Relaxed structures: Im-3m Mo(100) on I41/amd WB(001)

1 cell of Mo(100) on 1 of WB(001), with [010] along [010]; the film is strained by −0.8% and −0.8% in the plane and +0.6% along its normal. The learned potential PET-MAD placed the film on the substrate, for up to three pairs of terminations. DFT then relaxed up to 6 Å on each side of the interface, with the rest of the substrate held and the rest of the film rigid, and the same atoms of each slab alone.

The slab of I41/amd WB(001) alone (6 B and 6 W atoms), relaxed in r2SCAN+rVV10:
12
Lattice="3.1234 0 0 0 3.1234 0 0 0 25.6" pbc="T T F"
B 1.561 3.122 7.19
W 3.123 1.559 7.676
W 1.561 3.121 9.495
B 3.121 1.56 10.128
B 1.561 1.56 11.215
W 3.121 3.122 11.911
W 1.56 1.56 13.696
B 3.122 3.122 14.379
B 3.122 1.56 15.447
W 1.56 3.122 16.104
W 3.122 1.56 17.935
B 1.56 3.122 18.394
